Relaxed point defects in Li2TeS3 (P21/c)

Each is one defect in a periodic cell, named by the atoms that it adds and removes. Nearby atoms may have rearranged, and its site needn't be the most stable one. Unless it was free, the lattice is the bulk crystal's, which may come from another functional.

One S vacancy (Li16S23Te8, charge +2), loosely relaxed in r2SCAN:
47
Lattice="-5.3913 0 7.7657 -5.4801 0 -8.0145 0 -11.5479 0" pbc="T T T"
Te -6.942 -4.885 -5.438
Li -6.908 -8.505 -5.256
S -3.93 -4.202 -5.276
S -4.252 -8.578 -5.16
Li -7.022 -1.1 -5.075
S -6.652 -10.802 -3.222
S -6.989 -6.947 -3.012
S -6.679 -2.832 -3.035
Li -4.132 -10.486 -2.811
Li -4.079 -3.192 -2.848
Te -3.8 -6.758 -2.556
Te -6.973 -0.949 -1.605
Li -6.742 -8.934 -1.54
S -9.299 -1.066 -1.373
Te -1.597 -1.073 -1.437
Li -1.534 -9.078 -1.179
S -9.446 -4.918 -1.222
S -3.89 -1.293 -1.183
S -9.849 -8.807 -1.138
S -4.231 -8.594 -1.101
S -4.001 -4.963 -1.052
Li -6.619 -4.692 -1.095
Li -1.319 -4.858 -0.994
Li -9.422 -2.779 0.494
S -6.99 -9.989 0.673
Te -9.297 -10.093 0.823
Li -9.584 -6.594 0.813
Li -4.246 -6.88 0.939
S -6.906 -6.502 0.885
S -6.542 -2.844 0.903
S -1.386 -6.623 1.026
Li -3.975 -2.574 0.984
S -1.605 -10.516 1.099
S -1.362 -3.006 1.109
Te -3.915 -10.62 1.393
Te -7.029 -4.671 2.355
Li -6.837 -8.315 2.651
S -4.222 -8.795 2.898
S -4.015 -0.902 2.913
Li -6.419 -1.254 3
S -3.847 -4.875 3.068
S -6.975 -10.878 4.712
Li -4.264 -10.597 4.858
S -6.596 -2.922 4.885
S -6.896 -7.045 5.001
Te -3.769 -6.535 5.121
Li -3.953 -3.039 5.054

One S vacancy (Li16S23Te8, charge -2), loosely relaxed in r2SCAN:
47
Lattice="-5.3913 0 7.7657 -5.4801 0 -8.0145 0 -11.5479 0" pbc="T T T"
Li -6.65 -8.388 -5.273
Te -6.814 -4.844 -5.31
Li -6.654 -1.014 -5.228
S -4.054 -8.739 -5.128
S -3.933 -4.742 -5.097
S -3.994 -0.841 -5.109
Li -4.13 -10.468 -3.157
S -6.933 -6.768 -3.19
S -6.885 -10.734 -3.142
S -6.635 -2.767 -3.019
Li -4.033 -3.208 -2.917
Te -4.06 -6.727 -2.768
Li -6.948 -8.7 -1.723
Te -7.039 -0.947 -1.557
S -9.532 -8.54 -1.387
Te -1.586 -0.991 -1.357
S -9.475 -4.95 -1.35
S -9.327 -1.266 -1.334
Li -1.335 -8.868 -1.206
S -4.354 -8.595 -1.221
S -4.151 -4.974 -1.176
S -3.892 -1.281 -1.164
Li -6.76 -4.811 -1.082
Li -1.279 -4.851 -0.925
Li -9.492 -6.735 0.716
Li -4.134 -6.677 0.889
S -1.649 -10.409 1.039
S -6.753 -6.639 0.984
S -6.643 -3.041 0.973
Te -9.177 -10.569 1.077
S -1.33 -6.589 1.084
S -1.232 -2.983 1.072
Li -9.441 -2.741 1.052
Li -3.96 -2.72 1.152
Te -4.042 -10.55 1.292
Te -6.815 -4.87 2.575
S -4.36 -8.766 2.822
S -3.882 -4.711 2.814
S -4.156 -0.828 2.801
Li -6.924 -8.206 2.913
Li -6.807 -1.288 2.922
Li -4.192 -10.436 4.808
S -6.837 -10.726 4.861
Li -4.028 -3.181 4.943
S -6.631 -2.825 4.904
S -6.937 -6.827 5.007
Te -4.022 -6.647 5.008

One Li vacancy (Li15S24Te8, charge -1), loosely relaxed in r2SCAN:
47
Lattice="-5.3913 0 7.7657 -5.4801 0 -8.0145 0 -11.5479 0" pbc="T T T"
Te -7.047 -4.713 -5.542
Li -6.881 -8.382 -5.22
S -4.255 -8.749 -5.069
S -3.901 -4.752 -5.051
Li -6.663 -1.026 -5.142
S -4.032 -0.848 -5.01
S -6.741 -10.686 -3.095
S -6.658 -2.811 -3.103
Li -4.16 -10.592 -3.047
S -7.002 -6.952 -2.972
Li -4.041 -3.175 -2.923
Te -3.869 -6.807 -2.627
S -9.386 -1.021 -1.634
Te -7.081 -0.968 -1.635
Te -1.623 -1.029 -1.439
Li -6.841 -8.922 -1.301
Li -1.417 -8.938 -1.168
S -9.643 -8.585 -1.203
S -9.463 -4.927 -1.216
S -3.941 -1.211 -1.232
S -4.221 -8.607 -1.074
S -4.016 -4.972 -1.137
Li -6.698 -4.745 -1.141
Li -1.272 -4.748 -1
Li -9.586 -6.77 0.829
S -6.613 -2.953 0.827
Li -4.159 -6.781 0.904
S -6.812 -6.592 0.866
S -1.367 -2.927 0.941
S -6.981 -10.342 0.969
S -1.401 -6.578 1.018
S -1.549 -10.306 1.077
Li -4.005 -2.656 1.06
Te -9.286 -10.625 1.246
Te -3.858 -10.527 1.309
Te -7.013 -4.739 2.333
Li -6.855 -8.39 2.639
Li -6.705 -1.022 2.748
S -4.218 -8.734 2.839
S -3.874 -4.625 2.819
S -4.013 -0.806 2.787
S -6.806 -10.74 4.848
S -6.643 -2.833 4.807
Li -4.112 -10.582 4.856
S -6.958 -7.039 4.91
Li -3.996 -3.137 5.005
Te -3.833 -6.759 5.314

One interstitial S atom (Li16S25Te8, charge -2), loosely relaxed in r2SCAN:
49
Lattice="-5.3913 0 7.7657 -5.4801 0 -8.0145 0 -11.5479 0" pbc="T T T"
S -4.399 -4.741 -6.199
Te -6.967 -4.765 -5.657
Li -6.916 -8.462 -5.361
S -4.148 -0.918 -5.269
S -4.253 -8.835 -5.228
Li -6.816 -0.998 -5.053
S -3.547 -4.337 -4.452
S -7.016 -7.084 -3.176
S -6.801 -10.793 -3.092
Li -4.16 -10.645 -3.047
S -6.665 -2.837 -3.047
Te -3.934 -6.737 -2.622
Li -4.087 -2.898 -2.505
Te -6.743 -0.989 -1.458
Li -6.904 -9.004 -1.43
S -9.454 -5.045 -1.445
S -9.357 -1.049 -1.422
S -9.638 -8.624 -1.349
Li -1.388 -8.933 -1.191
S -4.349 -8.582 -1.15
Li -6.809 -4.68 -1.161
S -3.989 -0.94 -1.183
Te -1.309 -0.867 -1.241
S -4.214 -4.994 -1.057
Li -1.336 -4.713 -1.103
Li -9.308 -2.484 0.619
Li -9.554 -7.061 0.677
S -7.068 -10.408 0.8
Te -9.427 -10.686 0.933
Li -4.174 -6.888 0.909
S -1.591 -6.633 0.9
S -6.677 -2.979 0.93
S -1.63 -2.897 0.872
Li -4.099 -2.488 0.905
S -1.663 -10.353 0.998
Te -4.027 -10.618 1.132
S -6.872 -6.511 1.099
Li -6.908 -8.55 2.605
Te -6.502 -4.717 2.574
S -4.281 -8.791 2.74
S -4.136 -0.826 2.728
S -3.936 -4.662 2.779
Li -6.768 -0.967 2.94
Li -4.143 -10.664 4.773
S -6.821 -10.693 4.851
Te -3.856 -6.858 5.042
Li -3.972 -3.052 5.031
S -6.629 -2.733 4.964
S -6.99 -6.908 5.072

One interstitial Li atom (Li17S24Te8, charge +1), loosely relaxed in r2SCAN:
49
Lattice="-5.3913 0 7.7657 -5.4801 0 -8.0145 0 -11.5479 0" pbc="T T T"
Li -5.101 -4.757 -7.359
Te -7.155 -4.802 -5.398
Li -6.887 -8.443 -5.289
S -3.949 -4.406 -5.278
Li -6.701 -1.002 -5.074
S -4.27 -8.759 -4.969
S -4.032 -0.804 -4.983
S -7.04 -7.12 -3.092
S -6.639 -2.772 -3.113
S -6.886 -10.704 -3.05
Li -4.19 -10.554 -2.97
Li -4.065 -3.072 -2.932
Te -3.937 -6.783 -2.598
Te -7.02 -0.989 -1.586
S -9.252 -4.853 -1.493
Te -1.579 -1.001 -1.41
Li -6.87 -8.959 -1.272
Li -1.617 -4.768 -1.343
S -9.319 -1.236 -1.296
S -9.69 -8.577 -1.154
Li -6.705 -4.679 -1.179
Li -1.45 -8.917 -1.122
S -4.256 -8.576 -1.062
S -4.112 -4.93 -1.144
S -3.883 -1.207 -1.145
S -6.607 -2.927 0.845
Li -9.346 -7.206 0.919
Li -4.256 -6.787 0.939
S -6.89 -6.6 0.894
S -6.984 -10.301 1.004
S -1.242 -6.519 1.022
Li -9.17 -2.396 0.987
S -1.548 -10.386 1.072
S -1.197 -3.006 1.087
Li -4.037 -2.64 1.06
Te -9.282 -10.554 1.276
Te -3.852 -10.589 1.348
Te -7.033 -4.732 2.336
Li -6.792 -8.407 2.71
S -3.984 -4.682 2.66
S -4.203 -8.758 2.836
Li -6.658 -0.949 2.853
S -4.01 -0.858 2.852
Li -4.088 -3.062 4.844
S -6.669 -2.799 4.793
S -6.796 -10.714 4.878
Li -4.133 -10.597 4.878
S -7.008 -6.905 4.938
Te -3.841 -6.856 5.254

One interstitial Te atom (Li16S24Te9, charge +4), relaxed in r2SCAN:
49
Lattice="-5.3913 0 7.7657 -5.4801 0 -8.0145 0 -11.5479 0" pbc="T T T"
Li -4.729 -6.161 -6.467
Li -7.162 -8.388 -5.5
Te -7.108 -4.753 -5.474
Li -6.687 -1.146 -5.147
S -3.929 -0.738 -5.116
S -3.919 -4.399 -4.961
S -6.834 -11.01 -3.292
S -7.024 -7.372 -3.281
S -6.801 -3.055 -3.04
Li -4.039 -10.749 -2.918
Li -4.141 -3.139 -2.791
Te -3.944 -6.67 -2.536
Li -6.465 -9.282 -1.787
Te -6.935 -1.141 -1.651
S -9.838 -8.931 -1.536
Te -1.547 -0.846 -1.365
S -9.272 -1.323 -1.22
Li -1.609 -8.816 -1.113
S -4.239 -8.576 -1.121
S -4.176 -4.887 -1.018
S -3.871 -0.952 -1.002
Li -1.611 -4.694 -0.937
Li -6.653 -4.513 -0.924
S -8.983 -5.614 -0.803
Te -7.998 -7.647 -0.016
S -6.976 -10.544 0.465
Te -9.245 -10.924 0.776
Li -3.999 -6.714 0.913
S -1.503 -6.519 0.943
S -1.26 -2.943 1.038
S -6.656 -2.812 1
Li -9.428 -2.708 0.993
S -1.556 -10.364 1.11
Li -4.032 -2.718 1.066
Te -3.834 -10.713 1.332
S -6.407 -6.405 1.425
S -9.197 -8.353 1.964
Te -6.989 -4.409 2.71
S -4.328 -8.679 2.827
S -4.057 -0.926 2.85
S -3.927 -4.72 2.863
Li -6.69 -0.965 2.894
Li -6.823 -8.227 3.1
Li -3.994 -3.024 4.743
Li -4.057 -10.8 4.761
S -6.788 -10.656 4.829
Te -3.852 -7.205 4.854
S -6.677 -2.759 4.965
S -7.001 -6.709 5.115

S in place of one Li atom (Li15S25Te8, charge +1), loosely relaxed in r2SCAN:
48
Lattice="-5.3913 0 7.7657 -5.4801 0 -8.0145 0 -11.5479 0" pbc="T T T"
S -4.623 -7.041 -6.528
Te -6.924 -4.632 -5.355
S -4.433 -8.641 -5.323
Li -7.253 -8.482 -5.108
Li -6.684 -0.901 -5.129
S -4.074 -0.66 -5.136
S -3.81 -4.245 -4.848
S -6.824 -10.799 -3.13
S -7.071 -7 -3.063
S -6.601 -2.917 -3.038
Li -4.168 -10.766 -2.811
Te -3.873 -6.752 -2.602
Li -3.91 -3.199 -2.643
Te -6.961 -1.023 -1.581
S -9.723 -8.799 -1.503
Li -6.912 -8.942 -1.437
Te -1.515 -0.937 -1.438
S -9.486 -4.964 -1.29
S -9.253 -1.322 -1.274
Li -1.459 -8.929 -1.237
S -4.293 -8.617 -1.167
S -3.824 -1.229 -1.143
S -3.738 -5.067 -0.962
Li -6.871 -4.726 -1.03
Li -1.14 -4.549 -0.981
S -7.067 -10.314 0.748
Te -9.349 -10.672 0.857
Li -4.414 -6.792 0.857
S -6.86 -6.477 0.884
S -6.613 -2.911 0.911
Li -9.351 -2.611 1.028
S -1.607 -10.254 1.14
S -1.11 -6.676 1.103
S -1.108 -2.909 1.059
Li -4.03 -2.627 1.098
Te -3.911 -10.572 1.271
Te -6.968 -4.709 2.448
Li -6.879 -8.374 2.48
S -3.758 -4.672 2.628
S -4.323 -8.716 2.714
Li -6.74 -1.005 2.767
S -4.076 -0.796 2.829
Li -4.272 -10.466 4.631
S -7.029 -7.161 4.691
S -6.897 -10.712 4.786
S -6.503 -2.764 4.885
Li -3.927 -3.198 4.957
Te -3.899 -6.798 5.257

S in place of one Li atom (Li15S25Te8, charge +3), loosely relaxed in r2SCAN:
48
Lattice="-5.3913 0 7.7657 -5.4801 0 -8.0145 0 -11.5479 0" pbc="T T T"
S -4.371 -8.488 -5.437
Te -6.811 -4.642 -5.377
Li -7.232 -8.498 -5.089
Li -6.715 -0.862 -5.102
S -4.017 -0.697 -5.067
S -3.845 -4.465 -4.96
S -6.909 -10.734 -3.071
S -7.092 -6.978 -3.013
S -6.662 -2.852 -3.027
Li -4.111 -10.746 -2.815
Li -3.879 -3.201 -2.757
Te -3.843 -6.744 -2.59
Te -6.903 -0.985 -1.552
Te -1.502 -0.993 -1.453
Li -6.741 -8.896 -1.35
S -9.438 -4.701 -1.393
S -3.816 -1.202 -1.241
Li -1.657 -8.96 -1.134
S -4.233 -8.643 -1.148
Li -6.696 -4.683 -1.058
Li -1.201 -4.555 -1.065
S -9.23 -1.144 -1.119
S -3.771 -5.039 -0.957
S -9.945 -8.287 -0.917
S -7.044 -10.315 0.757
S -9.983 -7.149 0.791
Li -4.402 -6.939 0.82
S -6.845 -6.555 0.794
Te -9.3 -10.799 0.873
S -6.624 -2.946 0.882
Li -4.04 -2.633 0.939
S -1.175 -6.623 1.003
S -1.196 -2.918 1.068
Li -9.316 -2.666 1.062
S -1.579 -10.298 1.192
Te -3.878 -10.608 1.329
Te -6.977 -4.801 2.353
Li -6.886 -8.407 2.517
S -3.668 -4.918 2.717
S -4.309 -8.809 2.844
Li -6.673 -1.08 2.801
S -4.041 -0.938 2.79
Li -4.145 -10.775 4.58
S -6.996 -7.159 4.74
Li -3.944 -2.97 4.814
S -6.535 -2.783 4.796
S -6.691 -10.683 4.894
Te -3.856 -6.427 5.099

S in place of one Li atom (Li15S25Te8, charge -1), loosely relaxed in r2SCAN:
48
Lattice="-5.3913 0 7.7657 -5.4801 0 -8.0145 0 -11.5479 0" pbc="T T T"
S -4.4 -4.464 -6.227
Te -6.921 -4.719 -5.678
Li -6.918 -8.368 -5.306
Li -6.706 -0.986 -5.198
S -4.326 -8.698 -5.15
S -4.055 -0.799 -5.031
S -3.547 -4.354 -4.457
S -6.784 -10.702 -3.1
S -6.985 -7.058 -3.108
S -6.584 -2.817 -3.076
Li -4.198 -10.582 -3.024
Te -3.9 -6.721 -2.656
Li -4.11 -2.926 -2.584
S -9.392 -1.235 -1.797
Te -7.098 -0.99 -1.651
S -9.457 -5.02 -1.437
Te -1.589 -0.866 -1.368
Li -6.843 -8.931 -1.34
S -9.606 -8.615 -1.304
Li -1.372 -8.855 -1.169
S -3.954 -0.99 -1.174
S -4.254 -8.567 -1.137
S -4.12 -4.969 -1.09
Li -1.351 -4.741 -1.075
Li -6.788 -4.715 -1.026
Li -9.667 -6.805 0.595
Li -4.124 -6.771 0.882
S -1.513 -6.605 0.898
S -6.576 -2.924 0.935
S -1.666 -2.88 0.864
S -6.99 -10.254 1.013
S -1.585 -10.261 1.046
S -6.873 -6.456 1.042
Li -4.089 -2.559 1.062
Te -9.304 -10.582 1.221
Te -3.909 -10.498 1.245
Te -6.492 -4.672 2.53
Li -6.82 -8.347 2.677
S -4.231 -8.706 2.788
S -3.929 -4.711 2.765
Li -6.745 -0.943 2.821
S -4.04 -0.744 2.772
S -6.824 -10.646 4.84
Li -4.167 -10.615 4.762
Li -3.988 -3.265 4.872
S -6.636 -2.696 4.911
S -6.959 -6.923 4.968
Te -3.816 -6.853 5.114

S in place of one Li atom (Li15S25Te8, charge -3), loosely relaxed in r2SCAN:
48
Lattice="-5.3913 0 7.7657 -5.4801 0 -8.0145 0 -11.5479 0" pbc="T T T"
S -4.361 -4.701 -6.191
Te -6.895 -4.719 -5.645
Li -6.818 -8.438 -5.38
S -4.193 -8.818 -5.271
S -4.099 -0.906 -5.234
Li -6.727 -0.991 -5.007
S -3.509 -4.29 -4.457
Li -4.106 -10.681 -3.196
S -6.996 -7.079 -3.214
S -6.675 -10.73 -3.101
S -6.684 -2.779 -3.026
Te -3.912 -6.661 -2.65
Li -4.119 -2.842 -2.521
S -9.325 -0.873 -1.52
Li -6.87 -8.953 -1.439
S -9.604 -8.587 -1.368
S -9.414 -5.02 -1.442
Te -6.778 -0.887 -1.438
Li -1.376 -8.879 -1.196
Te -1.272 -0.796 -1.224
S -4.319 -8.495 -1.147
S -4.184 -4.923 -1.069
Li -1.33 -4.65 -1.089
S -3.956 -0.906 -1.143
Li -6.814 -4.567 -1.045
S -7.035 -10.423 0.746
Li -9.62 -7.04 0.679
Te -9.442 -10.767 0.893
Li -4.136 -6.824 0.912
S -1.533 -6.593 0.902
S -1.648 -2.883 0.882
Li -4.063 -2.443 0.948
S -1.634 -10.308 0.96
S -6.528 -2.931 0.969
Te -4.045 -10.567 1.099
S -6.833 -6.438 1.082
Li -6.924 -8.513 2.522
Te -6.436 -4.665 2.589
S -4.29 -8.743 2.717
S -4.093 -0.743 2.731
S -3.889 -4.687 2.804
Li -6.781 -0.993 2.895
Li -4.183 -10.58 4.747
S -6.83 -10.646 4.849
Te -3.836 -6.811 5.027
S -6.575 -2.668 4.977
S -6.964 -6.856 5.085
Li -3.934 -2.986 5.119

S in place of one Li atom (Li15S25Te8, charge +2, atomic moments summing to 0.7 μB), loosely relaxed in r2SCAN:
48
Lattice="-5.3913 0 7.7657 -5.4801 0 -8.0145 0 -11.5479 0" pbc="T T T"
S -4.645 -7.071 -6.607
S -4.445 -8.58 -5.309
Te -6.936 -4.544 -5.341
Li -6.73 -0.816 -5.176
Li -7.234 -8.465 -5.067
S -4.072 -0.689 -5.131
S -3.85 -4.431 -4.904
S -6.822 -10.75 -3.109
S -7.068 -6.924 -3.024
S -6.662 -2.898 -3.003
Li -4.148 -10.741 -2.777
Li -3.918 -3.236 -2.69
Te -3.859 -6.775 -2.595
Te -6.927 -0.973 -1.58
Te -1.53 -0.966 -1.491
Li -6.879 -8.884 -1.391
S -9.739 -8.72 -1.433
S -9.522 -4.909 -1.27
Li -1.489 -8.939 -1.226
S -4.252 -8.648 -1.152
S -3.829 -1.252 -1.187
S -9.247 -1.158 -1.151
Li -6.878 -4.736 -1.054
S -3.739 -5.076 -0.964
Li -1.187 -4.559 -1.001
S -7.034 -10.348 0.764
Li -4.401 -6.857 0.823
S -6.857 -6.546 0.825
Te -9.309 -10.732 0.858
S -6.659 -2.957 0.9
Li -9.337 -2.676 1.042
S -1.131 -6.662 1.143
S -1.099 -2.87 1.051
Li -4.046 -2.615 1.064
S -1.57 -10.266 1.161
Te -3.876 -10.571 1.291
Te -6.98 -4.803 2.391
Li -6.862 -8.414 2.485
S -3.755 -4.616 2.633
S -4.295 -8.717 2.739
Li -6.689 -1.053 2.772
S -4.047 -0.811 2.835
Li -4.267 -10.472 4.643
S -7.016 -7.176 4.681
S -6.88 -10.711 4.773
S -6.525 -2.794 4.826
Li -3.982 -3.183 4.92
Te -3.892 -6.737 5.287

S in place of one Li atom (Li15S25Te8, charge -2, atomic moments summing to 0.6 μB), loosely relaxed in r2SCAN:
48
Lattice="-5.3913 0 7.7657 -5.4801 0 -8.0145 0 -11.5479 0" pbc="T T T"
S -4.379 -4.708 -6.195
Te -6.905 -4.712 -5.661
Li -6.852 -8.363 -5.334
S -4.231 -8.745 -5.196
Li -6.704 -1.044 -5.096
S -4.03 -0.865 -5.148
S -3.522 -4.303 -4.469
S -6.996 -7.049 -3.169
S -6.687 -10.734 -3.146
Li -4.112 -10.67 -3.062
S -6.664 -2.836 -3.083
Te -3.91 -6.663 -2.641
Li -4.158 -2.895 -2.536
S -9.369 -0.958 -1.645
Te -6.907 -0.957 -1.59
Li -6.866 -8.951 -1.442
S -9.425 -5.011 -1.432
S -9.604 -8.6 -1.348
Te -1.381 -0.872 -1.343
Li -1.379 -8.872 -1.215
S -3.969 -0.95 -1.2
S -4.301 -8.51 -1.148
S -4.176 -4.932 -1.061
Li -1.316 -4.712 -1.069
Li -6.817 -4.635 -1.011
Li -9.657 -7.004 0.643
S -7.027 -10.323 0.835
Li -4.142 -6.793 0.887
S -1.545 -6.584 0.898
S -1.622 -2.865 0.883
Li -4.05 -2.454 0.948
S -1.605 -10.208 1.01
S -6.522 -2.92 0.954
Te -9.337 -10.657 1.087
S -6.838 -6.448 1.063
Te -3.93 -10.518 1.171
Li -6.906 -8.428 2.6
Te -6.455 -4.664 2.553
S -4.286 -8.723 2.749
S -4.041 -0.735 2.748
S -3.903 -4.689 2.801
Li -6.736 -1.004 2.852
S -6.813 -10.658 4.818
Li -4.16 -10.576 4.78
S -6.597 -2.732 4.94
Li -3.953 -3.063 5.029
S -6.97 -6.872 5.052
Te -3.83 -6.812 5.066

Li in place of one S atom (Li17S23Te8, charge +1), loosely relaxed in r2SCAN:
48
Lattice="-5.3913 0 7.7657 -5.4801 0 -8.0145 0 -11.5479 0" pbc="T T T"
Te -7.081 -4.74 -5.501
Li -6.66 -8.425 -5.241
Li -6.659 -0.971 -5.186
S -4.004 -0.899 -5.224
S -4.061 -8.76 -5.091
S -3.982 -4.64 -5.143
Li -3.88 -10.708 -3.628
S -7.031 -6.848 -3.081
S -6.718 -2.79 -3.06
S -6.723 -10.681 -2.853
Li -4.082 -3.165 -2.934
Te -3.927 -6.805 -2.506
Te -7.147 -1.07 -1.51
Li -7.06 -8.621 -1.417
S -9.448 -1.189 -1.389
Te -1.652 -1.027 -1.381
Li -4.986 -10.655 -1.174
S -9.618 -8.557 -1.216
S -9.482 -4.925 -1.23
Li -6.742 -4.782 -1.173
S -3.975 -1.278 -1.217
S -4.124 -4.922 -1.127
Li -1.374 -8.97 -1.01
Li -1.319 -4.823 -0.97
S -4.381 -8.454 -0.822
Li -9.608 -6.765 0.815
S -6.831 -6.634 0.941
S -6.678 -2.991 0.888
Li -9.565 -2.7 0.877
Li -4.192 -6.683 1.05
S -1.294 -2.937 0.977
Te -9.16 -10.55 1.055
S -1.432 -6.59 1.066
Li -4.055 -2.643 1.12
S -1.601 -10.422 1.163
Te -3.967 -10.537 1.518
Te -7.066 -4.797 2.39
S -3.911 -4.599 2.779
Li -6.948 -8.24 2.899
Li -6.813 -1.251 2.934
S -4.104 -0.849 2.934
S -4.374 -8.743 2.979
S -6.89 -10.723 4.907
Li -4.272 -10.525 4.933
S -6.703 -2.85 4.888
Li -4.104 -3.161 4.984
S -7.009 -7.019 5.144
Te -3.864 -6.72 5.275

Li in place of one S atom (Li17S23Te8, charge +3), loosely relaxed in r2SCAN:
48
Lattice="-5.3913 0 7.7657 -5.4801 0 -8.0145 0 -11.5479 0" pbc="T T T"
Te -6.791 -4.839 -5.415
Li -7.165 -0.868 -5.394
Li -6.849 -8.485 -5.281
S -4.228 -8.657 -5.163
S -3.899 -3.718 -5.088
Li -4.79 -1.544 -3.699
S -6.393 -11.026 -3.385
Li -4.051 -10.164 -3.086
S -6.983 -6.983 -3.091
S -6.621 -2.912 -2.873
Li -3.498 -3.548 -2.595
Te -3.793 -6.773 -2.514
Li -6.758 -9.012 -1.731
Te -6.967 -0.949 -1.564
Te -1.595 -1.052 -1.465
S -9.309 -1.007 -1.491
S -3.873 -1.535 -1.362
S -9.389 -4.918 -1.261
Li -1.574 -9.085 -1.173
S -4.296 -8.648 -1.165
S -9.922 -8.847 -1.103
Li -6.575 -4.702 -0.997
S -3.971 -5.099 -0.87
Li -1.192 -4.961 -0.94
Li -9.583 -2.746 0.397
S -7.012 -9.913 0.526
Li -9.571 -6.835 0.545
Te -9.3 -10.175 0.783
S -6.473 -2.82 0.91
S -1.683 -10.429 1.025
Li -4.354 -6.87 0.999
S -7.061 -6.417 0.965
Li -3.95 -2.596 0.955
S -1.228 -6.573 1.061
S -1.332 -2.951 1.128
Te -4.003 -10.574 1.336
Te -7.061 -4.554 2.408
Li -6.918 -8.281 2.656
S -4.319 -8.772 2.846
S -4.051 -0.846 2.867
S -3.766 -4.854 3.032
Li -6.419 -1.272 2.975
S -7.036 -10.906 4.631
Li -4.454 -10.565 4.802
S -6.432 -2.928 4.939
Te -3.75 -6.458 4.998
Li -3.863 -3.016 5.027
S -6.89 -7.067 5.054

Li in place of one S atom (Li17S23Te8, charge -1), loosely relaxed in r2SCAN:
48
Lattice="-5.3913 0 7.7657 -5.4801 0 -8.0145 0 -11.5479 0" pbc="T T T"
Te -6.909 -4.854 -5.278
S -4.015 -8.744 -5.173
Li -6.614 -8.382 -5.196
Li -6.704 -1.03 -5.138
S -4.021 -0.826 -5.132
S -3.956 -4.765 -5.008
Li -3.726 -10.53 -3.571
S -6.963 -6.768 -3.098
S -6.711 -2.784 -2.961
Li -4.079 -3.166 -2.899
S -6.9 -10.732 -2.782
Te -4.124 -6.664 -2.831
Li -7.276 -8.589 -1.592
S -9.709 -8.508 -1.312
S -9.538 -4.948 -1.304
Te -7.162 -1.131 -1.349
Te -1.626 -0.98 -1.33
Li -5.095 -10.577 -1.207
Li -1.512 -8.791 -1.189
S -4.178 -4.946 -1.196
S -9.454 -1.379 -1.207
S -3.967 -1.194 -1.249
S -4.133 -8.499 -1.106
Li -6.796 -4.884 -1.111
Li -1.341 -4.839 -0.91
Li -9.581 -6.769 0.66
Li -4.13 -6.698 0.8
Te -9.249 -10.568 0.998
S -6.747 -6.644 0.993
S -6.694 -3.042 1.014
S -1.374 -6.6 1.138
S -1.31 -2.993 1.123
Li -9.513 -2.764 1.069
S -1.622 -10.424 1.158
Li -4.033 -2.732 1.186
Te -3.986 -10.565 1.477
Te -6.86 -4.925 2.627
S -4.384 -8.779 2.942
Li -6.91 -8.198 2.898
S -3.905 -4.722 2.888
Li -6.839 -1.333 2.932
S -4.107 -0.882 2.917
S -6.766 -10.724 4.899
Li -4.202 -10.401 4.95
S -6.947 -6.728 4.911
S -6.698 -2.811 4.949
Te -4.09 -6.631 5.043
Li -4.101 -3.191 4.99

Li in place of one S atom (Li17S23Te8, charge +2, atomic moments summing to 0.6 μB), loosely relaxed in r2SCAN:
48
Lattice="-5.3913 0 7.7657 -5.4801 0 -8.0145 0 -11.5479 0" pbc="T T T"
Te -7.079 -4.735 -5.496
S -3.983 -0.91 -5.277
Li -6.862 -8.384 -5.208
Li -6.794 -1.024 -5.161
S -4.094 -8.814 -5.105
S -3.986 -4.622 -5.125
Li -3.89 -10.768 -3.61
S -7.033 -6.82 -3.09
S -6.699 -2.777 -3.045
S -6.639 -10.678 -2.907
Li -4.083 -3.198 -2.905
Te -3.933 -6.798 -2.492
Li -7.016 -8.609 -1.471
Te -7.138 -1.034 -1.543
S -9.447 -1.14 -1.446
Te -1.659 -1.044 -1.369
Li -4.917 -10.647 -1.212
S -9.568 -8.564 -1.221
S -9.486 -4.917 -1.216
S -3.972 -1.302 -1.165
S -4.112 -4.932 -1.101
Li -6.732 -4.766 -1.121
Li -1.401 -8.96 -1.033
Li -1.328 -4.829 -0.958
S -4.381 -8.454 -0.811
Li -9.614 -6.701 0.792
Li -9.551 -2.762 0.812
S -6.676 -2.98 0.9
Li -4.202 -6.656 1.044
S -6.85 -6.63 0.951
S -1.285 -2.921 0.99
Te -9.295 -10.565 1.074
S -1.421 -6.58 1.071
Li -4.046 -2.679 1.097
S -1.607 -10.391 1.175
Te -3.954 -10.54 1.503
Te -7.069 -4.791 2.406
S -3.907 -4.603 2.791
Li -6.88 -8.2 2.903
S -4.07 -0.852 2.924
S -4.333 -8.754 2.983
Li -6.653 -1.291 2.959
S -6.92 -10.743 4.901
S -6.708 -2.854 4.897
Li -4.307 -10.524 4.952
Li -4.09 -3.162 4.989
S -7.019 -7.029 5.118
Te -3.867 -6.703 5.284

Li in place of one Te atom (Li17S24Te7, charge -3), loosely relaxed in r2SCAN:
48
Lattice="-5.3913 0 7.7657 -5.4801 0 -8.0145 0 -11.5479 0" pbc="T T T"
Te -7.05 -4.719 -5.416
S -3.883 -4.748 -5.271
Li -6.673 -8.47 -5.223
S -4.195 -8.653 -5.002
Li -6.476 -0.905 -5.036
S -4.03 -0.973 -4.903
Li -4.192 -10.572 -3.412
Li -4.184 -2.742 -3.254
S -6.926 -10.708 -3.026
S -6.79 -2.797 -3.005
Te -3.903 -6.884 -2.868
S -7.042 -6.959 -2.821
Te -1.589 -1.049 -1.449
Te -7.029 -0.871 -1.376
Li -6.749 -8.986 -1.232
S -4.157 -8.604 -1.201
S -9.596 -4.968 -1.18
S -3.913 -4.981 -1.228
Li -6.461 -4.681 -1.215
S -9.347 -1.099 -1.172
Li -1.475 -8.989 -1.119
S -9.75 -8.597 -1.133
S -3.879 -1.278 -1.132
Li -1.386 -4.705 -1.022
Li -4.098 -6.75 0.607
S -6.887 -10.514 0.736
S -6.73 -6.611 0.793
S -6.623 -3.001 0.817
Li -9.68 -6.923 0.937
S -1.195 -2.962 1.042
S -1.469 -10.393 1.121
S -1.475 -6.594 1.12
Li -4.019 -2.639 1.06
Li -9.45 -2.484 1.064
Te -3.923 -10.545 1.264
Li -9.167 -10.677 1.485
Te -6.971 -4.838 2.31
Li -7.037 -8.538 2.465
Li -6.955 -0.825 2.576
S -4.252 -8.771 2.823
S -4.117 -0.81 2.766
S -3.862 -4.45 2.867
S -6.978 -7.06 4.678
Li -4.155 -10.571 4.757
S -6.561 -2.848 4.832
S -6.793 -10.739 4.868
Li -3.891 -3.069 5.149
Te -3.884 -6.801 5.386
